Relaxed crystal structures

Na3MnCr3S8 (R-3m), relaxed in r2SCAN:
{"group": "R-3m", "cell": {"a": 7.043, "c": 19.625}, "sites": [["Na", "9d", 0.5, 0, 0.5], ["Mn", "3a", 0, 0, 0], ["Cr", "9e", 0.5, 0, 0], ["S", "6c", 0, 0, 0.2664], ["S", "18h", 0.1645, 0.8355, 0.0655]]}

NaTaWS4 (Pmmn), relaxed in r2SCAN:
{"group": "Pmmn", "origin": 2, "cell": {"a": 6.538, "b": 14.817, "c": 5.663}, "sites": [["Na", "4e", 0.25, -0.0014, 0.1784], ["Ta", "2a", 0.25, 0.25, 0.8285], ["Ta", "2b", 0.25, 0.75, 0.1724], ["W", "4f", 0.0001, 0.25, 0.3328], ["S", "4e", 0.25, 0.1456, 0.495], ["S", "4e", 0.25, 0.8544, 0.5087], ["S", "8g", 0.0005, 0.1445, 0.0023]]}

Na5WSbS8 (P-4), relaxed in r2SCAN:
{"group": "P-4", "cell": {"a": 7.077, "c": 7.383}, "sites": [["Sb", "1a", 0, 0, 0], ["W", "1d", 0.5, 0.5, 0.5], ["Na", "1b", 0, 0, 0.5], ["Na", "2g", 0, 0.5, 0.5856], ["Na", "2g", 0, 0.5, 0.0657], ["S", "4h", 0.2109, 0.167, 0.1843], ["S", "4h", 0.6534, 0.7068, 0.6668]]}

Na5TaWS8 (P-4), relaxed in r2SCAN:
{"group": "P-4", "cell": {"a": 7.031, "c": 7.509}, "sites": [["Ta", "1a", 0, 0, 0], ["W", "1d", 0.5, 0.5, 0.5], ["Na", "1b", 0, 0, 0.5], ["Na", "2g", 0, 0.5, 0.5953], ["Na", "2g", 0, 0.5, 0.0751], ["S", "4h", 0.2141, 0.1526, 0.1763], ["S", "4h", 0.6486, 0.7135, 0.6628]]}

Na5VWS8 (P-4), relaxed in r2SCAN:
{"group": "P-4", "cell": {"a": 6.957, "c": 7.414}, "sites": [["V", "1a", 0, 0, 0], ["W", "1d", 0.5, 0.5, 0.5], ["Na", "1b", 0, 0, 0.5], ["Na", "2g", 0, 0.5, 0.5984], ["Na", "2g", 0, 0.5, 0.0729], ["S", "4h", 0.2046, 0.1459, 0.1695], ["S", "4h", 0.65, 0.7155, 0.665]]}

Na5WSbS8 (I-4), relaxed in r2SCAN:
{"group": "I-4", "cell": {"a": 9.815, "c": 15.718}, "sites": [["Sb", "2a", 0, 0, 0], ["W", "2b", 0, 0, 0.5], ["Sb", "2c", 0, 0.5, 0.25], ["W", "2d", 0, 0.5, 0.75], ["Na", "4e", 0, 0, 0.2312], ["Na", "8g", 0.2549, 0.2562, 0.3011], ["Na", "8g", 0.2346, 0.2597, 0.0432], ["S", "8g", 0.1954, -0.0201, 0.0845], ["S", "8g", 0.1799, -0.0368, 0.5798], ["S", "8g", 0.1842, 0.5291, 0.8276], ["S", "8g", 0.2047, 0.5398, 0.3238]]}

Na9W3SbS16 (P-4), relaxed in r2SCAN:
{"group": "P-4", "cell": {"a": 9.825, "c": 7.777}, "sites": [["Sb", "1a", 0, 0, 0], ["W", "1c", 0.5, 0.5, 0], ["W", "2g", 0, 0.5, 0.5011], ["Na", "1b", 0, 0, 0.5], ["Na", "4h", 0.2614, 0.2597, 0.5948], ["Na", "4h", 0.2499, 0.244, 0.0793], ["S", "4h", 0.1919, -0.0329, 0.1736], ["S", "4h", 0.6828, 0.4732, 0.1586], ["S", "4h", 0.181, 0.534, 0.6601], ["S", "4h", 0.0339, 0.3163, 0.3442]]}

Na5WSbSe2S6 (I-4), relaxed in r2SCAN:
{"group": "I-4", "cell": {"a": 9.944, "c": 15.859}, "sites": [["Sb", "2a", 0, 0, 0], ["W", "2b", 0, 0, 0.5], ["Sb", "2c", 0, 0.5, 0.25], ["W", "2d", 0, 0.5, 0.75], ["Na", "4e", 0, 0, 0.2351], ["Na", "8g", 0.2589, 0.2523, 0.3033], ["Na", "8g", 0.2486, 0.2505, 0.0388], ["S", "8g", 0.1933, -0.0201, 0.0837], ["S", "8g", 0.1778, -0.033, 0.5797], ["S", "8g", 0.1817, 0.5288, 0.8271], ["Se", "8g", 0.2121, 0.5445, 0.3286]]}

Na10SnW3S16 (I-4), relaxed in r2SCAN:
{"group": "I-4", "cell": {"a": 9.896, "c": 15.295}, "sites": [["Sn", "2a", 0, 0, 0], ["W", "2b", 0, 0, 0.5], ["W", "2c", 0, 0.5, 0.25], ["W", "2d", 0, 0.5, 0.75], ["Na", "4e", 0, 0, 0.2277], ["Na", "8g", 0.252, 0.2503, 0.298], ["Na", "8g", 0.2536, 0.2299, 0.0372], ["S", "8g", 0.1937, -0.0372, 0.0898], ["S", "8g", 0.1798, -0.0226, 0.5831], ["S", "8g", 0.183, 0.5293, 0.8296], ["S", "8g", 0.181, 0.5362, 0.3302]]}

Na2Ta2WS6 (Cmc21), relaxed in r2SCAN:
{"group": "Cmc2_1", "cell": {"a": 9.93, "b": 5.735, "c": 14.522}, "sites": [["W", "4a", 0, 0.3352, 0.25], ["Ta", "8b", 0.1668, 0.8354, 0.2505], ["Na", "8b", 0.1674, 0.8348, 0.0007], ["S", "4a", 0, 0.0075, 0.1435], ["S", "4a", 0, 0.0065, 0.3571], ["S", "8b", 0.3361, 0.9993, 0.1435], ["S", "8b", 0.3362, 0.9999, 0.3572]]}

Na10TaW2SbS16 (I-4), relaxed in r2SCAN:
{"group": "I-4", "cell": {"a": 9.783, "c": 15.848}, "sites": [["Ta", "2a", 0, 0, 0], ["W", "2b", 0, 0, 0.5], ["Sb", "2c", 0, 0.5, 0.25], ["W", "2d", 0, 0.5, 0.75], ["Na", "4e", 0, 0, 0.2291], ["Na", "8g", 0.2531, 0.254, 0.3023], ["Na", "8g", 0.24, 0.253, 0.0463], ["S", "8g", 0.1881, -0.0293, 0.0823], ["S", "8g", 0.1809, -0.0355, 0.579], ["S", "8g", 0.1851, 0.5322, 0.8264], ["S", "8g", 0.2049, 0.5394, 0.3238]]}

Na5WSbSe2S6 (P2), relaxed in r2SCAN:
{"group": "P2", "cell": {"a": 7.014, "b": 15.883, "c": 7.008, "beta": 90.46}, "sites": [["Sb", "1a", 0, 0, 0], ["Sb", "1d", 0.5, 0.2628, 0.5], ["W", "1a", 0, 0.5161, 0], ["W", "1d", 0.5, 0.7637, 0.5], ["Na", "1d", 0.5, 0.0127, 0.5], ["Na", "1a", 0, 0.2369, 0], ["Na", "1c", 0.5, 0.0478, 0], ["Na", "1c", 0.5, 0.3078, 0], ["Na", "1c", 0.5, 0.558, 0], ["Na", "1c", 0.5, 0.8101, 0], ["Na", "1b", 0, 0.9664, 0.5], ["Na", "1b", 0, 0.7215, 0.5], ["Na", "1b", 0, 0.4712, 0.5], ["Na", "1b", 0, 0.2043, 0.5], ["S", "2e", 0.1708, 0.0827, 0.2225], ["S", "2e", 0.7713, 0.9259, 0.1748], ["Se", "2e", 0.7462, 0.3421, 0.6816], ["Se", "2e", 0.3276, 0.174, 0.7357], ["S", "2e", 0.1471, 0.5949, 0.2123], ["S", "2e", 0.789, 0.4376, 0.1482], ["S", "2e", 0.7113, 0.8429, 0.6499], ["S", "2e", 0.3547, 0.6851, 0.7107]]}

Na5WSbSe2S6 (Pm), relaxed in r2SCAN:
{"group": "Pm", "cell": {"a": 7.528, "b": 9.827, "c": 10.442, "beta": 90.59}, "sites": [["Sb", "1a", 0.205, 0, 0.5], ["Sb", "1a", 0.7131, 0, -0.0034], ["W", "1b", 0.9659, 0.5, 0.4977], ["W", "1b", 0.4714, 0.5, -0.0125], ["Na", "2c", 0.2137, 0.2321, 0.2275], ["Na", "2c", 0.717, 0.2411, 0.2699], ["Na", "2c", 0.9957, 0.2834, 0.7671], ["Na", "2c", 0.4907, 0.2938, 0.7097], ["Na", "1a", 0.7158, 0, 0.5328], ["Na", "1a", 0.2162, 0, -0.0529], ["S", "1a", 0.9913, 0, 0.334], ["S", "1a", 0.049, 0, 0.6942], ["S", "2c", 0.3874, 0.1905, 0.4738], ["Se", "1a", 0.4919, 0, 0.1731], ["Se", "1a", 0.5488, 0, 0.7889], ["Se", "2c", 0.9065, 0.202, 0.0226], ["S", "1b", 0.186, 0.5, 0.6381], ["S", "1b", 0.5601, 0.5, 0.1881], ["S", "2c", 0.8037, 0.3173, 0.531], ["S", "1b", 0.6891, 0.5, 0.8479], ["S", "1b", 0.0564, 0.5, 0.2997], ["S", "2c", 0.3101, 0.3173, 0.9526]]}
